Relaxed structures from a DFT study of the etch step CCl4(g) → CCl3 (near the surface, with no covalent bond to it) + Cl (on 2 Hf), where the CCl3 is held as a cation (CCl4 breaking its C-Cl bond) on bare monoclinic HfO2(001)

They can include metastable forms and reference structures, such as a clean host or a free molecule. Learned potentials proposed many of the starting structures, and made any amorphous part.

A slab (32 Hf and 64 O atoms), relaxed in r2SCAN+rVV10 with the first 24 atoms held:
96
Lattice="10.179 0 0 0 10.3684 0 0 0 27.5" pbc="T T F"
O 4.043 3.686 6
O 9.132 3.686 6
O 4.043 8.87 6
O 9.132 8.87 6
O 1.29 1.035 6.263
O 6.38 1.035 6.263
O 1.29 6.219 6.263
O 6.38 6.219 6.263
Hf 2.806 4.949 6.895
Hf 7.896 4.949 6.895
Hf 2.806 10.133 6.895
Hf 7.896 10.133 6.895
Hf 0.106 2.399 7.099
Hf 5.196 2.399 7.099
Hf 0.106 7.583 7.099
Hf 5.196 7.583 7.099
O 1.55 3.67 7.667
O 6.64 3.67 7.667
O 1.55 8.854 7.667
O 6.64 8.854 7.667
O 3.633 1.3 7.998
O 8.723 1.3 7.998
O 3.633 6.484 7.998
O 8.723 6.484 7.998
O 3.924 3.966 8.596
O 9.013 3.966 8.596
O 3.924 9.15 8.596
O 9.014 9.15 8.596
O 0.876 1.598 8.984
O 5.965 1.598 8.984
O 0.876 6.783 8.984
O 5.965 6.782 8.983
Hf 2.461 2.817 9.473
Hf 7.55 2.817 9.473
Hf 2.46 8.001 9.473
Hf 7.55 8.001 9.473
Hf 4.745 0.239 9.817
Hf 9.834 0.24 9.817
Hf 4.745 5.424 9.816
Hf 9.834 5.424 9.817
O 1.226 4.176 10.295
O 6.316 4.176 10.295
O 1.226 9.36 10.295
O 6.315 9.36 10.295
O 3.2 1.325 10.724
O 8.289 1.325 10.724
O 3.2 6.509 10.724
O 8.29 6.509 10.724
O 3.585 3.866 11.214
O 8.674 3.867 11.215
O 3.585 9.051 11.215
O 8.674 9.051 11.214
O 0.469 1.015 11.643
O 5.558 1.015 11.643
O 0.469 6.199 11.643
O 5.559 6.199 11.643
Hf 2.04 4.951 12.122
Hf 7.129 4.952 12.121
Hf 2.04 10.136 12.121
Hf 7.13 10.135 12.122
Hf 4.324 2.374 12.465
Hf 9.414 2.374 12.466
Hf 4.324 7.558 12.466
Hf 9.414 7.558 12.465
O 0.819 3.593 12.955
O 5.909 3.594 12.955
O 0.819 8.777 12.955
O 5.909 8.777 12.955
O 2.86 1.225 13.342
O 7.951 1.224 13.342
O 2.861 6.408 13.342
O 7.95 6.409 13.342
O 3.151 3.891 13.941
O 8.241 3.891 13.942
O 3.151 9.076 13.942
O 8.241 9.075 13.942
O 0.143 1.524 14.273
O 5.233 1.524 14.272
O 0.143 6.708 14.272
O 5.232 6.708 14.272
Hf 1.587 2.794 14.84
Hf 6.674 2.797 14.841
Hf 1.585 7.981 14.84
Hf 6.677 7.978 14.84
Hf 3.977 0.243 15.043
Hf 9.063 0.245 15.043
Hf 3.973 5.429 15.043
Hf 9.066 5.427 15.044
O 0.405 4.158 15.675
O 5.491 4.159 15.676
O 0.401 9.344 15.675
O 5.494 9.343 15.675
O 2.74 1.505 15.938
O 7.827 1.508 15.938
O 2.738 6.692 15.937
O 7.829 6.689 15.938

A slab (1 C, 4 Cl, 32 Hf and 64 O atoms), relaxed in r2SCAN+rVV10 with the first 24 atoms held:
101
Lattice="10.179 0 0 0 10.3684 0 0 0 27.5" pbc="T T F"
O 4.043 3.686 6
O 9.132 3.686 6
O 4.043 8.87 6
O 9.132 8.87 6
O 1.29 1.035 6.263
O 6.38 1.035 6.263
O 1.29 6.219 6.263
O 6.38 6.219 6.263
Hf 2.806 4.949 6.895
Hf 7.896 4.949 6.895
Hf 2.806 10.133 6.895
Hf 7.896 10.133 6.895
Hf 0.106 2.399 7.099
Hf 5.196 2.399 7.099
Hf 0.106 7.583 7.099
Hf 5.196 7.583 7.099
O 1.55 3.67 7.667
O 6.64 3.67 7.667
O 1.55 8.854 7.667
O 6.64 8.854 7.667
O 3.633 1.3 7.998
O 8.723 1.3 7.998
O 3.633 6.484 7.998
O 8.723 6.484 7.998
O 3.924 3.967 8.594
O 9.014 3.966 8.594
O 3.927 9.151 8.592
O 9.014 9.152 8.597
O 0.872 1.603 8.988
O 5.964 1.6 8.986
O 0.873 6.785 8.988
O 5.964 6.784 8.983
Hf 2.462 2.817 9.471
Hf 7.551 2.817 9.474
Hf 2.462 8.002 9.471
Hf 7.55 8.001 9.472
Hf 4.745 0.238 9.817
Hf 9.832 0.241 9.819
Hf 4.742 5.426 9.816
Hf 9.834 5.421 9.816
O 1.228 4.176 10.294
O 6.316 4.179 10.291
O 1.235 9.373 10.283
O 6.319 9.363 10.293
O 3.197 1.324 10.727
O 8.284 1.323 10.729
O 3.196 6.509 10.725
O 8.288 6.507 10.721
O 3.583 3.864 11.209
O 8.672 3.86 11.211
O 3.593 9.052 11.205
O 8.677 9.05 11.216
O 5.556 6.201 11.64
O 0.462 1.007 11.655
O 5.553 1.01 11.65
O 0.457 6.182 11.65
Hf 2.037 4.946 12.121
Hf 7.132 4.956 12.113
Hf 2.046 10.137 12.112
Hf 7.131 10.135 12.122
Hf 4.317 2.376 12.466
Hf 9.404 2.368 12.477
Hf 4.326 7.563 12.465
Hf 9.415 7.558 12.464
O 5.895 3.607 12.947
O 0.854 8.742 12.914
O 0.813 3.589 12.956
O 5.927 8.765 12.955
O 2.852 6.413 13.341
O 7.941 6.419 13.337
O 2.848 1.228 13.351
O 7.944 1.209 13.354
O 3.145 3.891 13.931
O 8.235 3.896 13.919
O 3.18 9.075 13.924
O 8.26 9.069 13.961
O 0.115 1.542 14.297
O 5.223 1.534 14.275
O 0.129 6.724 14.281
O 5.225 6.716 14.272
Hf 1.588 2.783 14.838
Hf 6.652 2.828 14.835
Hf 1.605 7.98 14.81
Hf 6.696 7.959 14.838
Hf 3.979 0.243 15.042
Hf 3.965 5.433 15.036
Hf 9.074 5.408 15.03
Hf 9.037 0.253 15.081
O 0.481 9.405 15.591
O 0.418 4.159 15.685
O 5.459 4.171 15.69
O 5.514 9.347 15.675
O 2.746 1.504 15.949
O 7.818 1.599 15.93
O 7.786 6.601 15.927
O 2.741 6.695 15.944
Cl 8.128 9.378 17.532
Cl 0.12 7.368 17.968
C 9.532 8.83 18.584
Cl 0.511 10.145 18.68
Cl 8.834 8.5 20.167

A slab (1 C, 4 Cl, 32 Hf and 64 O atoms), relaxed in r2SCAN+rVV10 with the first 24 atoms held:
101
Lattice="10.179 0 0 0 10.3684 0 0 0 27.5" pbc="T T F"
O 4.043 3.686 6
O 9.132 3.686 6
O 4.043 8.87 6
O 9.132 8.87 6
O 1.29 1.035 6.263
O 6.38 1.035 6.263
O 1.29 6.219 6.263
O 6.38 6.219 6.263
Hf 2.806 4.949 6.895
Hf 7.896 4.949 6.895
Hf 2.806 10.133 6.895
Hf 7.896 10.133 6.895
Hf 0.106 2.399 7.099
Hf 5.196 2.399 7.099
Hf 0.106 7.583 7.099
Hf 5.196 7.583 7.099
O 1.55 3.67 7.667
O 6.64 3.67 7.667
O 1.55 8.854 7.667
O 6.64 8.854 7.667
O 3.633 1.3 7.998
O 8.723 1.3 7.998
O 3.633 6.484 7.998
O 8.723 6.484 7.998
O 3.925 3.966 8.594
O 9.013 3.967 8.594
O 3.923 9.151 8.598
O 9.015 9.151 8.595
O 0.874 1.6 8.986
O 5.963 1.6 8.986
O 0.874 6.784 8.982
O 5.964 6.784 8.986
Hf 2.461 2.818 9.474
Hf 7.55 2.818 9.471
Hf 2.459 8.001 9.473
Hf 7.551 8.002 9.473
Hf 4.743 0.241 9.819
Hf 9.835 0.239 9.818
Hf 4.745 5.422 9.815
Hf 9.831 5.426 9.816
O 1.226 4.18 10.291
O 6.316 4.176 10.294
O 1.228 9.362 10.294
O 6.32 9.367 10.29
O 3.196 1.322 10.729
O 8.288 1.326 10.725
O 3.198 6.506 10.721
O 8.286 6.51 10.724
O 3.584 3.859 11.209
O 8.671 3.867 11.209
O 3.585 9.05 11.217
O 8.679 9.053 11.211
O 0.468 6.205 11.638
O 5.55 6.189 11.648
O 0.465 1.012 11.65
O 5.553 1.011 11.65
Hf 7.125 4.945 12.123
Hf 2.046 4.962 12.111
Hf 2.04 10.133 12.125
Hf 7.133 10.139 12.116
Hf 4.314 2.366 12.475
Hf 9.408 2.379 12.461
Hf 4.328 7.561 12.465
Hf 9.417 7.562 12.466
O 0.8 3.62 12.946
O 5.926 8.765 12.936
O 5.901 3.584 12.955
O 0.836 8.763 12.954
O 7.94 1.234 13.345
O 2.853 6.427 13.336
O 7.944 6.413 13.341
O 2.853 1.213 13.354
O 3.143 3.902 13.911
O 8.232 3.893 13.93
O 8.254 9.081 13.929
O 3.162 9.079 13.963
O 0.137 1.544 14.271
O 5.212 1.518 14.295
O 0.137 6.714 14.277
O 5.231 6.717 14.275
Hf 6.685 2.769 14.833
Hf 1.552 2.851 14.831
Hf 1.614 7.955 14.841
Hf 6.681 7.991 14.824
Hf 9.081 0.24 15.036
Hf 4 5.4 15.028
Hf 9.041 5.443 15.036
Hf 3.921 0.272 15.087
O 5.518 9.365 15.65
O 5.515 4.144 15.675
O 0.357 4.182 15.697
O 0.427 9.346 15.653
O 7.846 1.495 15.944
O 2.729 1.633 15.924
O 2.727 6.603 15.928
O 7.823 6.712 15.945
Cl 3.524 9.274 17.567
Cl 1.263 0.561 18.528
Cl 1.112 8.041 18.656
C 2.151 9.451 18.791
Cl 2.93 9.478 20.375

A slab (1 C, 4 Cl, 32 Hf and 64 O atoms), relaxed in r2SCAN+rVV10 with the first 24 atoms held:
101
Lattice="10.179 0 0 0 10.3684 0 0 0 27.5" pbc="T T F"
O 4.043 3.686 6
O 9.132 3.686 6
O 4.043 8.87 6
O 9.132 8.87 6
O 1.29 1.035 6.263
O 6.38 1.035 6.263
O 1.29 6.219 6.263
O 6.38 6.219 6.263
Hf 2.806 4.949 6.895
Hf 7.896 4.949 6.895
Hf 2.806 10.133 6.895
Hf 7.896 10.133 6.895
Hf 0.106 2.399 7.099
Hf 5.196 2.399 7.099
Hf 0.106 7.583 7.099
Hf 5.196 7.583 7.099
O 1.55 3.67 7.667
O 6.64 3.67 7.667
O 1.55 8.854 7.667
O 6.64 8.854 7.667
O 3.633 1.3 7.998
O 8.723 1.3 7.998
O 3.633 6.484 7.998
O 8.723 6.484 7.998
O 3.925 3.965 8.594
O 9.014 3.967 8.594
O 3.924 9.151 8.597
O 9.016 9.15 8.592
O 0.874 1.6 8.986
O 5.962 1.603 8.988
O 0.874 6.784 8.983
O 5.963 6.785 8.988
Hf 2.462 2.816 9.474
Hf 7.551 2.817 9.471
Hf 2.461 8 9.472
Hf 7.553 8.001 9.47
Hf 4.743 0.241 9.819
Hf 9.835 0.237 9.817
Hf 4.745 5.42 9.817
Hf 9.832 5.425 9.816
O 1.227 4.178 10.291
O 6.318 4.176 10.294
O 1.229 9.362 10.293
O 6.325 9.372 10.283
O 3.195 1.322 10.729
O 8.287 1.323 10.727
O 3.199 6.507 10.722
O 8.286 6.509 10.725
O 3.583 3.859 11.211
O 8.673 3.864 11.21
O 3.588 9.05 11.218
O 8.684 9.052 11.205
O 0.464 1.01 11.65
O 0.468 6.201 11.641
O 5.551 1.006 11.655
O 5.548 6.182 11.651
Hf 7.128 4.946 12.121
Hf 2.042 4.954 12.113
Hf 2.042 10.135 12.122
Hf 7.135 10.136 12.112
Hf 4.315 2.367 12.477
Hf 9.407 2.374 12.466
Hf 4.327 7.557 12.464
Hf 9.416 7.563 12.465
O 0.806 3.605 12.948
O 5.944 8.741 12.915
O 5.904 3.588 12.956
O 0.839 8.765 12.956
O 2.854 6.416 13.337
O 7.944 6.413 13.341
O 2.855 1.209 13.355
O 7.939 1.226 13.35
O 3.147 3.893 13.919
O 8.236 3.89 13.932
O 8.271 9.072 13.922
O 3.172 9.068 13.964
O 0.136 1.53 14.275
O 5.207 1.539 14.296
O 0.139 6.714 14.272
O 5.221 6.722 14.283
Hf 1.567 2.822 14.835
Hf 6.677 2.783 14.839
Hf 1.605 7.96 14.84
Hf 6.698 7.976 14.81
Hf 9.068 0.241 15.042
Hf 3.982 5.408 15.03
Hf 9.06 5.429 15.037
Hf 3.953 0.249 15.081
O 5.575 9.4 15.595
O 0.376 4.167 15.688
O 5.505 4.158 15.684
O 0.424 9.347 15.677
O 7.835 1.504 15.948
O 2.733 1.593 15.931
O 2.7 6.606 15.928
O 7.834 6.691 15.944
Cl 3.039 9.393 17.544
Cl 5.208 7.396 18.006
C 4.442 8.866 18.603
Cl 5.599 10.183 18.682
Cl 3.744 8.559 20.192
